Relaxed structures from a DFT study of a regular Al-O bond near the interface of Al2O3 on Ga-terminated GaAs(001)

They can include metastable forms and reference structures, such as a clean host or a free molecule. Learned potentials proposed many of the starting structures, and made any amorphous part.

A reaction's end (Al56As48Ga56H4O95), relaxed in r2SCAN:
259
Lattice="11.3358 0 0 0 11.3358 0 -0.0466 0.1965 31.2178" pbc="T T T"
Ga 8.666 8.696 0.166
Ga 2.574 8.819 0.238
Ga 8.162 2.744 0.268
O 1.73 4.086 0.26
Ga 5.793 5.504 0.325
Ga 0.132 11.254 0.315
Ga 5.269 0.47 0.499
Ga 2.863 2.903 0.991
As 9.816 4.291 1.386
As 1.261 7.151 1.476
As 7.064 7.265 1.488
As 4.102 10.053 1.708
As 9.896 10.059 1.741
As 1.336 1.331 1.917
As 6.966 1.459 1.882
As 4.37 4.444 1.958
Ga 8.46 5.739 2.918
Ga 11.221 2.964 2.993
Ga 2.695 5.843 3.04
Ga 5.61 8.604 3.006
Ga 11.296 8.533 3.053
Ga 8.451 0.042 3.2
Ga 5.702 2.967 3.334
Ga 2.784 11.345 3.299
As 1.329 4.348 4.45
As 9.85 7.124 4.445
As 9.848 1.561 4.508
As 4.163 7.226 4.465
As 6.999 9.956 4.532
As 4.203 1.507 4.613
As 7.137 4.433 4.571
As 1.322 9.922 4.586
Ga 11.259 0.098 5.914
Ga 2.738 2.947 5.937
Ga 11.27 5.748 5.903
Ga 5.592 5.802 5.896
Ga 8.444 8.534 5.91
Ga 5.625 0.075 5.983
Ga 8.477 2.95 5.975
Ga 2.785 8.575 5.978
As 4.19 4.366 7.321
As 9.85 9.996 7.316
As 1.339 1.5 7.351
As 7.042 1.522 7.363
As 9.885 4.35 7.377
As 1.35 7.154 7.355
As 7.008 7.17 7.359
As 4.191 10.004 7.381
Ga 2.765 0.086 8.779
Ga 8.46 0.082 8.751
Ga 5.594 2.938 8.756
Ga 11.271 2.914 8.783
Ga 8.428 5.743 8.77
Ga 2.785 5.764 8.764
Ga 5.611 8.597 8.79
Ga 11.275 8.602 8.76
As 4.193 1.507 10.172
As 9.854 1.486 10.199
As 1.37 4.336 10.151
As 7.011 4.335 10.203
As 4.179 7.192 10.2
As 9.84 7.182 10.162
As 1.356 10.005 10.213
As 7.047 10.021 10.171
Ga 11.293 5.771 11.537
Ga 5.633 0.094 11.58
Ga 11.283 0.098 11.636
Ga 2.756 2.916 11.566
Ga 8.404 2.873 11.617
Ga 5.606 5.789 11.611
Ga 8.433 8.592 11.597
Ga 2.772 8.594 11.664
As 9.889 4.325 12.915
As 1.375 1.536 13.038
As 4.15 4.347 12.95
As 1.327 7.131 13.035
As 6.986 7.244 13.041
As 4.249 10.043 13.025
As 9.876 9.967 13.022
As 6.987 1.469 13.086
Ga 8.492 5.766 14.259
Ga 2.88 0.168 14.423
Ga 5.497 2.962 14.407
Ga 11.272 2.989 14.42
Ga 2.766 5.7 14.433
Ga 8.424 11.302 14.449
Ga 11.309 8.595 14.48
Ga 5.534 8.607 14.571
As 7.008 4.439 15.608
As 9.872 1.457 15.744
As 9.841 7.084 15.813
As 1.582 9.974 15.77
As 1.344 4.321 15.948
As 3.991 7.195 15.875
As 4.106 1.654 15.975
As 7.063 9.972 16.047
Ga 8.203 2.79 16.853
Ga 0.222 0.198 16.961
Ga 5.616 5.853 17.038
Ga 5.774 0.383 17.209
Ga 0.152 5.984 17.324
Ga 8.189 8.084 17.319
Ga 2.371 2.73 17.59
Ga 2.635 8.579 17.674
O 6.96 1.74 17.886
O 6.622 7.244 17.921
O 0.891 7.689 17.906
H 5.032 4.795 18.044
H 8.55 5.372 18.076
O 1.277 1.252 18.18
H 8.756 6.028 18.35
O 8.807 3.447 18.441
O 11.152 10.434 18.423
O 4.278 8.391 18.657
O 4.769 11.213 18.687
Al 11.099 8.728 18.808
O 11.256 5.061 18.919
O 9.408 8.074 18.855
O 2.827 3.882 18.993
O 2.289 9.99 19.222
Al 7.566 2.388 19.508
Al 5.811 7.632 19.536
Al 1.104 11.31 19.554
Al 10.044 3.831 19.703
Al 3.982 9.75 19.796
O 6.413 3.778 20.041
Al 5.212 0.776 20.097
Al 4.391 4.044 20.069
Al 1.386 4.746 20.12
O 4.923 6.062 20.222
O 6.925 0.731 20.315
O 1.879 6.595 20.276
O 0.34 3.149 20.362
O 7.341 6.909 20.38
O 6.067 9.298 20.449
O 9.087 2.347 20.459
Al 8.877 7.695 20.575
O -0.025 8.6 20.585
O 4.366 2.229 20.685
O 9.054 4.927 20.833
Al 7.237 5.197 20.795
O 10.889 11.288 20.78
O 1.86 0.885 21.005
Al 3.463 6.694 21.035
O 8.733 9.361 21.133
O 3.814 8.448 21.172
Al 7.33 10.49 21.217
O 4.279 11.015 21.182
O 3.084 4.648 21.265
Al 9.739 1.12 21.404
Al 0.573 7.073 21.404
O 0.314 5.286 21.65
Al 10.403 9.801 21.596
Al 0.903 2.199 21.688
Al 3.397 1.186 21.821
O 9.889 7.133 22.044
O 8.567 0.22 22.25
Al 5.018 9.271 22.247
Al 9.993 5.261 22.385
O 6.764 5.199 22.514
O 10.789 1.822 22.661
O 2.174 2.742 22.823
O 3.542 6.544 22.91
O 6.463 10.323 22.853
Al 2.981 4.487 23.027
O 1.052 7.682 23.015
O 6.038 7.866 23.03
O 6.678 2.104 23.261
O 9.032 3.852 23.31
Al 5.393 6.179 23.317
O 10.754 9.691 23.329
O 3.991 0.847 23.461
Al 7.239 3.789 23.5
O 4.633 4.367 23.611
O 3.726 9.402 23.61
Al 7.657 0.345 23.77
Al 10.649 7.619 23.828
Al 2.649 7.915 23.791
Al 9.848 2.461 24.022
O 10.637 5.823 24.024
Al 7.135 8.859 24.087
O 1.498 0.692 24.291
Al 5.338 1.62 24.276
Al 0.38 10.676 24.477
Al 3.081 10.892 24.465
Al 1.546 2.576 24.621
O 2.033 4.445 24.56
O 8.239 10.189 24.583
O 8.774 7.808 24.68
O 8.76 1.398 24.851
O 11.165 3.09 24.976
O 1.758 9.69 25.021
O 6.82 4.207 25.15
O 5.299 6.28 25.073
O 6.419 0.5 25.218
Al 5.006 4.451 25.401
Al 10.875 4.811 25.403
O 4.68 2.646 25.52
O 2.328 7.183 25.47
Al 9.479 9.383 25.509
O 11.017 8.166 25.575
O 6.107 8.953 25.621
O 10.606 10.779 25.829
O 3.985 11.391 25.948
Al 2.249 5.462 26.02
Al 1.334 8.461 26.234
O 9.392 5.129 26.333
Al 5.85 7.33 26.338
Al 7.791 1.152 26.428
O 2.034 2.309 26.383
Al 5.648 10.52 26.377
Al 8.962 7.095 26.503
Al 3.708 1.728 26.611
O 3.759 4.862 26.648
Al 7.604 4.568 26.707
O 0.63 5.239 26.743
O 7.338 6.502 26.813
O 7.926 2.784 27.047
O 8.871 8.907 27.101
O 4.611 7.228 27.584
Al 10.541 11.089 27.558
O 6.682 11.491 27.62
O 9.077 0.685 27.809
Al 0.867 2.299 27.779
O 6.056 4.525 27.799
O 2.09 9.012 27.758
O 4.833 9.833 27.856
O 0.705 0.554 28.022
O 10.679 3.162 27.996
O 9.946 6.914 27.998
Al 10.406 5.173 28.104
O 4.356 1.679 28.226
Al 4.515 5.533 28.263
Al 9.018 2.655 28.437
Al 3.747 8.532 28.394
O 11.01 9.697 28.511
O 8.638 4.514 28.759
Al 9.657 8.545 28.767
Al 4.836 11.311 28.778
Al 1.427 10.35 28.919
O 1.862 2.834 29.13
O 3.047 5.37 29.13
Al 7.696 11.454 29.225
Al 6.959 4.86 29.291
O 3.026 11.289 29.296
Al 3.141 1.717 29.542
O 0.108 5.347 29.585
O 5.695 6.04 29.73
O 8.427 9.839 29.716
Al 1.719 4.573 29.802
O 8.288 1.847 29.884
O 3.515 8.473 30.074
O 6.013 11.447 30.093
H 10.777 0.957 30.397
O 9.786 7.723 30.473
O 1.174 10.139 30.705
O 6.9 4.22 30.925
O 3.943 1.97 31.065
Ga 10.861 6.258 31.142

A reaction's end (Al56As48Ga56H4O95), relaxed in r2SCAN:
259
Lattice="11.3358 0 0 0 11.3358 0 -0.0466 0.1965 31.2178" pbc="T T T"
O 1.735 4.088 0.249
Ga 8.662 8.696 0.159
Ga 2.572 8.818 0.235
Ga 8.162 2.741 0.264
Ga 5.791 5.499 0.33
Ga 0.129 11.251 0.316
Ga 5.265 0.468 0.495
Ga 2.859 2.903 0.99
As 9.816 4.286 1.383
As 1.259 7.145 1.472
As 7.064 7.26 1.486
As 4.102 10.048 1.706
As 9.894 10.051 1.74
As 1.335 1.327 1.917
As 6.965 1.452 1.877
As 4.369 4.436 1.962
Ga 8.46 5.73 2.919
Ga 11.218 2.956 2.996
Ga 2.692 5.836 3.042
Ga 5.608 8.596 3.006
Ga 11.295 8.524 3.053
Ga 8.447 0.032 3.2
Ga 5.701 2.955 3.336
Ga 2.783 11.338 3.299
As 9.851 7.112 4.447
As 9.845 1.548 4.51
As 1.328 4.337 4.452
As 4.163 7.215 4.467
As 6.999 9.944 4.534
As 4.204 1.494 4.616
As 7.138 4.42 4.572
As 1.323 9.911 4.585
Ga 11.258 0.083 5.917
Ga 2.738 2.933 5.942
Ga 11.269 5.734 5.909
Ga 5.592 5.788 5.898
Ga 8.444 8.519 5.913
Ga 5.624 0.06 5.989
Ga 8.475 2.935 5.981
Ga 2.784 8.562 5.982
As 4.192 4.35 7.325
As 9.852 9.978 7.32
As 1.339 1.483 7.355
As 7.042 1.505 7.369
As 9.887 4.33 7.383
As 1.352 7.138 7.36
As 7.009 7.152 7.363
As 4.191 9.987 7.388
Ga 2.763 0.068 8.786
Ga 8.462 0.063 8.756
Ga 5.591 2.918 8.765
Ga 11.273 2.893 8.793
Ga 2.788 5.746 8.77
Ga 8.428 5.721 8.777
Ga 5.612 8.575 8.797
Ga 11.276 8.581 8.768
As 4.187 1.487 10.182
As 9.857 1.461 10.207
As 1.377 4.316 10.159
As 7.013 4.31 10.211
As 4.183 7.17 10.211
As 9.844 7.155 10.169
As 1.357 9.983 10.222
As 7.05 9.999 10.174
Ga 11.296 5.741 11.548
Ga 8.406 2.845 11.627
Ga 2.755 2.897 11.587
Ga 5.609 5.761 11.623
Ga 8.437 8.566 11.6
Ga 5.632 11.405 11.581
Ga 2.775 8.572 11.675
Ga 11.284 11.407 11.652
As 9.897 4.29 12.925
As 4.166 4.313 12.976
As 1.329 7.104 13.046
As 6.994 7.218 13.047
As 9.878 9.931 13.032
As 4.256 10.017 13.033
As 6.988 1.434 13.088
As 1.366 1.518 13.057
Ga 8.503 5.735 14.259
Ga 2.889 0.154 14.422
Ga 5.531 2.93 14.435
Ga 2.776 5.678 14.44
Ga 11.223 2.921 14.462
Ga -0.018 8.571 14.499
Ga 8.411 11.257 14.451
Ga 5.539 8.572 14.578
As 7.044 4.413 15.625
As 9.763 1.421 15.786
As 9.858 7.029 15.832
As 1.589 9.973 15.766
As 4.003 7.16 15.894
As 4.129 1.623 15.989
As 1.344 4.297 15.96
As 7.066 9.918 16.058
Ga 0.19 0.195 16.927
Ga 5.643 5.813 17.041
Ga 8.237 2.937 17.094
Ga 5.79 0.334 17.226
Ga 8.221 8.031 17.326
H 10.769 3.361 17.388
Ga 0.204 6.008 17.358
Ga 2.407 2.719 17.595
Ga 2.662 8.585 17.647
O 6.954 1.677 17.939
O 9.955 3.544 17.873
O 6.676 7.172 17.946
O 0.933 7.717 17.896
H 5.084 4.773 18.081
O 1.269 1.255 18.155
O 11.153 10.425 18.396
H 7.845 3.767 18.519
O 4.294 8.383 18.663
O 4.745 11.179 18.695
O 9.441 8.041 18.845
Al 11.126 8.727 18.806
O 2.856 3.895 18.992
O 0.014 5.293 19.054
O 2.277 9.988 19.216
Al 5.84 7.64 19.538
Al 1.091 11.316 19.52
Al 7.361 2.375 19.568
Al 10.173 3.919 19.641
Al 3.954 9.729 19.801
Al 5.133 0.739 20.113
O 9.077 2.368 20.113
Al 4.37 4.001 20.108
O 6.291 3.762 20.21
Al 1.447 4.811 20.156
O 0.395 3.198 20.312
O 4.968 6.113 20.267
O 1.921 6.645 20.329
O 6.838 0.765 20.378
O 7.378 6.924 20.384
O 6.077 9.313 20.447
Al 8.907 7.72 20.562
O -0.028 8.633 20.592
O 4.295 2.192 20.684
O 10.848 11.342 20.708
O 9.056 4.892 20.771
Al 7.21 5.222 20.807
O 1.825 0.876 21.002
Al 3.502 6.734 21.058
O 8.737 9.389 21.126
Al 9.686 1.212 21.241
O 3.81 8.479 21.194
Al 7.32 10.503 21.209
O 4.234 10.991 21.212
O 3.098 4.66 21.273
Al 0.573 7.093 21.41
Al 0.895 2.227 21.647
Al 10.401 9.87 21.572
O 0.342 5.291 21.688
Al 3.346 1.177 21.847
O 9.896 7.124 22.021
O 8.559 0.311 22.178
Al 5.004 9.313 22.256
Al 9.993 5.263 22.361
O 10.721 1.915 22.529
O 6.788 5.255 22.536
O 2.167 2.744 22.803
O 6.467 10.36 22.844
O 3.546 6.56 22.924
Al 2.988 4.502 23.033
O 1.041 7.7 23.027
O 6.03 7.903 23.031
O 6.666 2.132 23.255
O 9.006 3.871 23.271
Al 5.401 6.213 23.322
O 10.757 9.735 23.3
O 3.979 0.856 23.474
Al 7.219 3.819 23.502
O 4.645 4.384 23.606
O 3.72 9.415 23.631
Al 7.663 0.375 23.731
Al 10.64 7.622 23.819
Al 2.643 7.926 23.796
Al 9.834 2.475 23.958
O 10.613 5.83 24.017
Al 7.139 8.881 24.079
O 1.475 0.709 24.264
Al 5.335 1.631 24.274
O 8.256 10.212 24.538
Al 0.371 10.687 24.47
Al 3.072 10.903 24.479
Al 1.539 2.585 24.604
O 2.037 4.447 24.555
O 8.768 7.827 24.666
O 8.764 1.416 24.817
O 11.153 3.095 24.92
O 1.748 9.716 25.037
O 5.3 6.3 25.076
O 6.426 0.512 25.204
O 6.818 4.225 25.155
Al 5.009 4.47 25.403
Al 10.862 4.81 25.386
O 4.679 2.663 25.516
O 2.316 7.194 25.473
Al 9.473 9.4 25.498
O 11.008 8.184 25.561
O 6.122 8.973 25.62
O 10.598 10.793 25.822
Al 2.242 5.47 26.016
O 3.985 11.41 25.951
Al 1.322 8.474 26.236
O 9.388 5.135 26.325
Al 5.857 7.35 26.339
Al 7.796 1.162 26.406
O 2.024 2.316 26.369
Al 5.65 10.538 26.373
Al 8.963 7.108 26.492
Al 3.704 1.749 26.608
O 3.754 4.876 26.642
Al 7.605 4.579 26.712
O 0.62 5.234 26.726
O 7.341 6.516 26.813
O 7.923 2.79 27.033
O 8.867 8.919 27.088
O 4.616 7.242 27.583
Al 10.539 11.098 27.551
O 6.684 11.503 27.607
O 9.077 0.696 27.795
Al 0.863 2.305 27.772
O 6.049 4.536 27.793
O 2.085 9.018 27.758
O 4.829 9.845 27.848
O 0.703 0.561 28.018
O 10.673 3.167 27.981
O 9.951 6.925 27.983
Al 10.402 5.18 28.09
O 4.349 1.691 28.224
Al 4.508 5.546 28.259
Al 9.013 2.657 28.424
Al 3.746 8.542 28.391
O 11.006 9.703 28.501
O 8.626 4.521 28.741
Al 9.652 8.553 28.759
Al 4.825 11.321 28.773
Al 1.422 10.356 28.917
O 1.86 2.844 29.119
O 3.028 5.392 29.109
Al 7.69 11.46 29.214
Al 6.949 4.861 29.289
O 3.019 11.297 29.292
Al 3.134 1.724 29.54
O 0.098 5.347 29.577
O 5.681 6.034 29.733
O 8.423 9.845 29.707
Al 1.713 4.581 29.793
O 8.284 1.851 29.873
O 3.519 8.484 30.07
O 6.008 11.453 30.083
H 10.774 0.953 30.397
O 9.779 7.724 30.461
O 1.171 10.138 30.701
O 6.901 4.22 30.921
O 3.939 1.971 31.062
Ga 10.854 6.259 31.136

A reaction's end (Al56As48Ga56H4O95), relaxed in HSE06:
259
Lattice="11.3358 0 0 0 11.3358 0 -0.0466 0.1965 31.2178" pbc="T T T"
O 1.739 4.087 0.241
Ga 8.671 8.696 0.156
Ga 2.571 8.823 0.229
Ga 8.164 2.746 0.257
Ga 5.802 5.5 0.32
Ga 0.135 11.255 0.316
Ga 5.264 0.471 0.488
Ga 2.863 2.904 0.978
As 9.815 4.293 1.385
As 1.257 7.152 1.472
As 7.069 7.266 1.485
As 4.101 10.053 1.706
As 9.897 10.056 1.741
As 1.338 1.335 1.92
As 6.963 1.463 1.875
As 4.372 4.444 1.954
Ga 8.462 5.741 2.917
Ga 11.22 2.969 2.992
Ga 2.694 5.845 3.034
Ga 5.611 8.604 3.001
Ga 11.297 8.532 3.054
Ga 8.45 0.043 3.195
Ga 5.702 2.968 3.334
Ga 2.787 11.346 3.301
As 1.33 4.35 4.449
As 9.85 7.124 4.447
As 9.847 1.562 4.506
As 4.164 7.226 4.461
As 6.999 9.957 4.53
As 4.205 1.509 4.616
As 7.139 4.435 4.57
As 1.323 9.922 4.586
Ga 11.26 0.1 5.913
Ga 2.738 2.949 5.939
Ga 11.272 5.75 5.906
Ga 5.592 5.804 5.895
Ga 8.445 8.535 5.911
Ga 5.628 0.075 5.985
Ga 8.477 2.951 5.976
Ga 2.787 8.575 5.979
As 4.192 4.368 7.323
As 9.852 9.998 7.318
As 1.34 1.502 7.354
As 7.044 1.523 7.367
As 9.887 4.351 7.38
As 1.352 7.155 7.358
As 7.008 7.171 7.362
As 4.193 10.005 7.384
Ga 2.766 0.088 8.783
Ga 8.463 0.083 8.756
Ga 5.596 2.941 8.76
Ga 11.272 2.914 8.788
Ga 8.43 5.744 8.774
Ga 2.788 5.765 8.769
Ga 5.613 8.597 8.795
Ga 11.277 8.604 8.764
As 4.195 1.509 10.178
As 9.856 1.487 10.206
As 1.372 4.337 10.158
As 7.014 4.336 10.21
As 4.181 7.194 10.208
As 9.842 7.184 10.167
As 1.358 10.006 10.218
As 7.049 10.022 10.177
Ga 11.296 5.773 11.543
Ga 5.636 0.097 11.587
Ga 11.288 0.1 11.644
Ga 2.758 2.917 11.575
Ga 8.406 2.874 11.626
Ga 5.611 5.79 11.619
Ga 8.435 8.594 11.605
Ga 2.773 8.595 11.672
As 9.893 4.326 12.924
As 4.152 4.349 12.96
As 1.329 7.132 13.045
As 4.251 10.044 13.031
As 9.881 9.968 13.031
As 1.378 1.536 13.051
As 6.989 1.472 13.098
As 6.989 7.246 13.052
Ga 8.497 5.766 14.27
Ga 2.884 0.166 14.436
Ga 5.497 2.963 14.42
Ga 11.277 2.993 14.432
Ga 2.772 5.705 14.446
Ga 11.31 8.595 14.491
Ga 8.429 11.305 14.457
Ga 5.536 8.612 14.578
As 7.009 4.441 15.621
As 9.876 1.461 15.756
As 9.844 7.086 15.828
As 1.584 9.97 15.784
As 3.991 7.207 15.888
As 4.109 1.654 15.991
As 1.35 4.323 15.96
As 7.068 9.974 16.051
Ga 8.206 2.794 16.875
Ga 0.226 0.2 16.976
Ga 5.617 5.862 17.051
Ga 5.785 0.384 17.225
Ga 0.156 5.985 17.34
Ga 8.186 8.087 17.331
Ga 2.376 2.729 17.606
Ga 2.633 8.587 17.696
O 6.97 1.738 17.903
O 6.623 7.25 17.937
O 0.891 7.692 17.921
H 5.029 4.801 18.057
H 8.56 5.389 18.078
O 1.286 1.247 18.189
H 8.797 6.038 18.346
O 11.163 10.435 18.439
O 8.797 3.463 18.46
O 4.279 8.388 18.671
O 4.785 11.208 18.7
Al 11.097 8.729 18.818
O 11.26 5.053 18.927
O 9.405 8.084 18.862
O 2.831 3.879 19.008
O 2.301 9.989 19.23
Al 7.567 2.392 19.521
Al 5.807 7.629 19.552
Al 1.114 11.305 19.561
Al 10.043 3.833 19.718
Al 3.995 9.745 19.81
Al 5.217 0.77 20.11
O 6.407 3.775 20.056
Al 4.388 4.038 20.083
Al 1.381 4.744 20.134
O 4.927 6.057 20.238
O 6.927 0.729 20.33
O 1.882 6.586 20.293
O 0.341 3.151 20.375
O 7.343 6.908 20.389
O 9.095 2.335 20.455
O 6.065 9.296 20.468
Al 8.875 7.699 20.581
O -0.028 8.593 20.592
O 4.367 2.221 20.691
O 9.046 4.921 20.846
Al 7.229 5.196 20.806
O 10.895 11.28 20.797
O 1.861 0.884 21.01
Al 3.467 6.686 21.049
O 8.733 9.365 21.136
O 3.822 8.439 21.181
Al 7.329 10.49 21.231
O 4.279 11.013 21.189
O 3.088 4.644 21.281
Al 9.74 1.112 21.409
Al 0.571 7.068 21.411
O 0.301 5.289 21.649
Al 10.402 9.793 21.604
Al 0.901 2.193 21.694
Al 3.398 1.182 21.823
O 9.886 7.136 22.048
O 8.566 0.219 22.258
Al 5.026 9.258 22.256
Al 9.986 5.266 22.389
O 6.759 5.196 22.523
O 10.785 1.822 22.664
O 2.171 2.736 22.829
O 3.547 6.543 22.92
O 6.468 10.316 22.864
Al 2.988 4.477 23.039
O 1.053 7.68 23.016
O 6.043 7.863 23.047
O 6.678 2.104 23.276
O 9.028 3.854 23.318
Al 5.394 6.177 23.332
O 10.752 9.681 23.336
O 3.992 0.848 23.462
Al 7.236 3.789 23.511
O 4.636 4.371 23.627
O 3.728 9.399 23.61
Al 7.66 0.343 23.779
Al 10.654 7.621 23.829
Al 2.65 7.916 23.791
Al 9.843 2.461 24.021
O 10.634 5.826 24.022
Al 7.136 8.86 24.1
O 1.498 0.681 24.286
Al 5.337 1.615 24.285
Al 0.384 10.664 24.48
Al 3.084 10.891 24.459
Al 1.54 2.568 24.619
O 2.029 4.437 24.56
O 8.241 10.187 24.592
O 8.778 7.81 24.688
O 8.762 1.395 24.853
O 11.162 3.088 24.971
O 1.766 9.685 25.014
O 5.308 6.278 25.085
O 6.423 0.497 25.223
O 6.823 4.207 25.159
Al 5.015 4.452 25.415
Al 10.876 4.81 25.396
O 4.679 2.645 25.522
O 2.325 7.181 25.468
Al 9.487 9.378 25.508
O 11.024 8.168 25.572
O 6.113 8.951 25.633
O 10.612 10.773 25.831
O 3.992 11.391 25.937
Al 2.248 5.459 26.013
Al 1.337 8.461 26.228
O 9.398 5.13 26.33
Al 5.858 7.328 26.346
Al 7.792 1.148 26.428
O 2.028 2.296 26.378
Al 5.651 10.52 26.377
Al 8.967 7.096 26.504
Al 3.704 1.723 26.604
O 3.756 4.868 26.643
Al 7.611 4.569 26.715
O 0.629 5.235 26.733
O 7.346 6.502 26.821
O 7.922 2.778 27.045
O 8.884 8.904 27.102
O 4.614 7.235 27.587
Al 10.537 11.08 27.559
O 6.682 11.489 27.618
O 2.087 9.016 27.749
O 9.075 0.68 27.804
Al 0.861 2.294 27.775
O 6.047 4.529 27.788
O 4.83 9.838 27.851
O 0.695 0.551 28.024
O 10.675 3.16 27.992
O 9.952 6.911 27.994
Al 10.407 5.17 28.09
O 4.351 1.675 28.218
Al 4.506 5.539 28.257
Al 9.015 2.655 28.428
Al 3.744 8.54 28.388
O 11.012 9.694 28.513
O 8.623 4.513 28.733
Al 9.665 8.54 28.764
Al 4.835 11.315 28.77
Al 1.426 10.35 28.915
O 1.861 2.831 29.118
O 3.034 5.372 29.11
Al 7.696 11.454 29.218
Al 6.948 4.859 29.277
O 3.025 11.289 29.283
Al 3.136 1.712 29.53
O 0.1 5.339 29.577
O 5.683 6.027 29.727
O 8.426 9.842 29.715
Al 1.715 4.571 29.786
O 8.294 1.848 29.878
O 3.505 8.479 30.062
O 6.011 11.451 30.084
H 10.773 0.967 30.403
O 9.786 7.721 30.465
O 1.179 10.15 30.7
O 6.913 4.229 30.913
O 3.933 1.963 31.054
Ga 10.861 6.254 31.132
